Relaxed structures: CaSb

One point defect at a time was put into CaSb: Sb vacancy; Ca-on-Sb antisite. The perfect cell has 32 atoms. Its lattice was held, and the atoms relaxed.

CaSb (P63/mmc), relaxed in WC (SIESTA):
{"group": "P6_3/mmc", "cell": {"a": 4.733, "c": 6.577}, "sites": [["Ca", "2d", "1/3", "2/3", 0.75], ["Sb", "2a", 0, 0, 0]]}

A neutral Sb vacancy in CaSb (P63/mmc), 32-atom cell, relaxed in r2SCAN (our DFT code):
{"group": "P-3m1", "cell": {"a": 9.582, "c": 13.13}, "sites": [["Ca", "2d", "1/3", "2/3", 0.3782], ["Ca", "2d", "1/3", "2/3", 0.8748], ["Ca", "6i", 0.1658, 0.3317, 0.6257], ["Ca", "6i", 0.1757, 0.3515, 0.1347], ["Sb", "1b", 0, 0, 0.5], ["Sb", "2c", 0, 0, 0.2436], ["Sb", "3e", 0, 0.5, 0], ["Sb", "3f", 0, 0.5, 0.5], ["Sb", "6i", 0.0019, 0.5009, 0.7443]]}

A neutral Sb vacancy in CaSb (P63/mmc), 32-atom cell, relaxed in PBEsol (our DFT code):
{"group": "P-3m1", "cell": {"a": 9.473, "c": 12.968}, "sites": [["Ca", "2d", "1/3", "2/3", 0.3774], ["Ca", "2d", "1/3", "2/3", 0.8749], ["Ca", "6i", 0.1663, 0.3326, 0.6255], ["Ca", "6i", 0.1747, 0.3494, 0.1339], ["Sb", "1b", 0, 0, 0.5], ["Sb", "2c", 0, 0, 0.2456], ["Sb", "3e", 0, 0.5, 0], ["Sb", "3f", 0, 0.5, 0.5], ["Sb", "6i", 0.0021, 0.5011, 0.7451]]}

A neutral Sb vacancy in CaSb (P63/mmc), 32-atom cell, relaxed in WC (SIESTA):
{"group": "P-3m1", "cell": {"a": 9.466, "c": 13.154}, "sites": [["Ca", "2d", "1/3", "2/3", 0.3774], ["Ca", "2d", "1/3", "2/3", 0.8749], ["Ca", "6i", 0.166, 0.332, 0.6254], ["Ca", "6i", 0.1744, 0.3489, 0.1342], ["Sb", "1b", 0, 0, 0.5], ["Sb", "2c", 0, 0, 0.2442], ["Sb", "3e", 0, 0.5, 0], ["Sb", "3f", 0, 0.5, 0.5], ["Sb", "6i", 0.0024, 0.5012, 0.7451]]}

A neutral Ca-on-Sb antisite in CaSb (P63/mmc), 32-atom cell, relaxed in r2SCAN (our DFT code):
{"group": "P-3m1", "cell": {"a": 9.582, "c": 13.13}, "sites": [["Ca", "1a", 0, 0, 0], ["Ca", "2d", "1/3", "2/3", 0.3843], ["Ca", "2d", "1/3", "2/3", 0.8719], ["Ca", "6i", 0.1642, 0.3283, 0.6234], ["Ca", "6i", 0.1878, 0.3756, 0.1424], ["Sb", "1b", 0, 0, 0.5], ["Sb", "2c", 0, 0, 0.2276], ["Sb", "3e", 0, 0.5, 0], ["Sb", "3f", 0, 0.5, 0.5], ["Sb", "6i", 0.0063, 0.5031, 0.7395]]}

A neutral Ca-on-Sb antisite in CaSb (P63/mmc), 32-atom cell, relaxed in PBEsol (our DFT code):
{"group": "P-3m1", "cell": {"a": 9.473, "c": 12.968}, "sites": [["Ca", "1a", 0, 0, 0], ["Ca", "2d", "1/3", "2/3", 0.3828], ["Ca", "2d", "1/3", "2/3", 0.8729], ["Ca", "6i", 0.164, 0.328, 0.6234], ["Ca", "6i", 0.1866, 0.3732, 0.1414], ["Sb", "1b", 0, 0, 0.5], ["Sb", "2c", 0, 0, 0.2311], ["Sb", "3e", 0, 0.5, 0], ["Sb", "3f", 0, 0.5, 0.5], ["Sb", "6i", 0.007, 0.5035, 0.7405]]}

A neutral Ca-on-Sb antisite in CaSb (P63/mmc), 32-atom cell, relaxed in WC (SIESTA):
{"group": "P-3m1", "cell": {"a": 9.466, "c": 13.154}, "sites": [["Ca", "1a", 0, 0, 0], ["Ca", "2d", "1/3", "2/3", 0.3828], ["Ca", "2d", "1/3", "2/3", 0.8734], ["Ca", "6i", 0.1632, 0.3263, 0.6234], ["Ca", "6i", 0.1866, 0.3733, 0.1421], ["Sb", "1b", 0, 0, 0.5], ["Sb", "2c", 0, 0, 0.2274], ["Sb", "3e", 0, 0.5, 0], ["Sb", "3f", 0, 0.5, 0.5], ["Sb", "6i", 0.0076, 0.5038, 0.7401]]}
